Relaxed structures: GeGa2O4

Biaxial strain was applied to GeGa2O4 in the (010) plane. Positive strain is tensile. Indices refer to the conventional cell of the ordered crystal (Ama2). The atoms and the rest of the lattice relaxed, so that the only stress is the imposed one.

GeGa2O4 (Ama2), -2% biaxial strain in the (010) plane, relaxed in r2SCAN:
{"group": "Ama2", "cell": {"a": 8.119, "b": 9.945, "c": 4.976}, "sites": [["Ga", "8c", 0.0465, 0.1647, 0.0004], ["Ge", "4b", 0.25, 0.0779, 0.4879], ["O", "4a", 0, 0, 0.1201], ["O", "4b", 0.25, 0.1876, 0.1765], ["O", "8c", 0.0768, 0.1953, 0.6398]]}

GeGa2O4 (Ama2), -2% biaxial strain in the (010) plane, relaxed in PBEsol:
{"group": "Ama2", "cell": {"a": 8.125, "b": 9.85, "c": 4.977}, "sites": [["Ga", "8c", 0.0463, 0.1651, 0.9998], ["Ge", "4b", 0.25, 0.0719, 0.4808], ["O", "4a", 0, 0, 0.1346], ["O", "4b", 0.25, 0.1892, 0.1751], ["O", "8c", 0.075, 0.1913, 0.6374]]}

GeGa2O4 (Ama2), -1% biaxial strain in the (010) plane, relaxed in r2SCAN:
{"group": "Ama2", "cell": {"a": 8.202, "b": 9.862, "c": 5.027}, "sites": [["Ga", "8c", 0.0486, 0.1657, 0], ["Ge", "4b", 0.25, 0.0792, 0.4877], ["O", "4a", 0, 0, 0.1173], ["O", "4b", 0.25, 0.1889, 0.1766], ["O", "8c", 0.0777, 0.1962, 0.6417]]}

GeGa2O4 (Ama2), -1% biaxial strain in the (010) plane, relaxed in PBEsol:
{"group": "Ama2", "cell": {"a": 8.208, "b": 9.764, "c": 5.027}, "sites": [["Ga", "8c", 0.0484, 0.1661, 0.9994], ["Ge", "4b", 0.25, 0.0732, 0.4804], ["O", "4a", 0, 0, 0.1321], ["O", "4b", 0.25, 0.1907, 0.1749], ["O", "8c", 0.076, 0.1921, 0.6393]]}

GeGa2O4 (Ama2), +1% biaxial strain in the (010) plane, relaxed in r2SCAN:
{"group": "Ama2", "cell": {"a": 8.368, "b": 9.701, "c": 5.128}, "sites": [["Ga", "8c", 0.0523, 0.1677, 0.9995], ["Ge", "4b", 0.25, 0.0822, 0.4874], ["O", "4a", 0, 0, 0.1119], ["O", "4b", 0.25, 0.1914, 0.1761], ["O", "8c", 0.0792, 0.1979, 0.6453]]}

GeGa2O4 (Ama2), +1% biaxial strain in the (010) plane, relaxed in PBEsol:
{"group": "Ama2", "cell": {"a": 8.373, "b": 9.599, "c": 5.129}, "sites": [["Ga", "8c", 0.052, 0.1681, 0.9988], ["Ge", "4b", 0.25, 0.0763, 0.48], ["O", "4a", 0, 0, 0.1272], ["O", "4b", 0.25, 0.1933, 0.1738], ["O", "8c", 0.0774, 0.1935, 0.6431]]}

GeGa2O4 (Ama2), +2% biaxial strain in the (010) plane, relaxed in r2SCAN:
{"group": "Ama2", "cell": {"a": 8.45, "b": 9.625, "c": 5.179}, "sites": [["Ga", "8c", 0.0539, 0.1687, 0.9993], ["Ge", "4b", 0.25, 0.0837, 0.4873], ["O", "4a", 0, 0, 0.1094], ["O", "4b", 0.25, 0.1926, 0.1755], ["O", "8c", 0.0797, 0.1986, 0.6471]]}

GeGa2O4 (Ama2), +2% biaxial strain in the (010) plane, relaxed in PBEsol:
{"group": "Ama2", "cell": {"a": 8.456, "b": 9.522, "c": 5.18}, "sites": [["Ga", "8c", 0.0536, 0.1691, 0.9987], ["Ge", "4b", 0.25, 0.0781, 0.48], ["O", "4a", 0, 0, 0.1246], ["O", "4b", 0.25, 0.1946, 0.173], ["O", "8c", 0.078, 0.1942, 0.6449]]}

GeGa2O4 (Ama2), +2% biaxial strain in the (010) plane, other dimensions held, relaxed in r2SCAN:
{"group": "Ama2", "cell": {"a": 8.45, "b": 9.78, "c": 5.179}, "sites": [["Ga", "8c", 0.0532, 0.1675, 0.9998], ["Ge", "4b", 0.25, 0.088, 0.4908], ["O", "4a", 0, 0, 0.1021], ["O", "4b", 0.25, 0.1915, 0.1754], ["O", "8c", 0.0797, 0.2014, 0.6484]]}

GeGa2O4 (Ama2), +2% biaxial strain in the (010) plane, other dimensions held, relaxed in PBEsol:
{"group": "Ama2", "cell": {"a": 8.456, "b": 9.68, "c": 5.18}, "sites": [["Ga", "8c", 0.0529, 0.1678, 0.9991], ["Ge", "4b", 0.25, 0.0825, 0.4838], ["O", "4a", 0, 0, 0.1182], ["O", "4b", 0.25, 0.1933, 0.1729], ["O", "8c", 0.0779, 0.1971, 0.646]]}
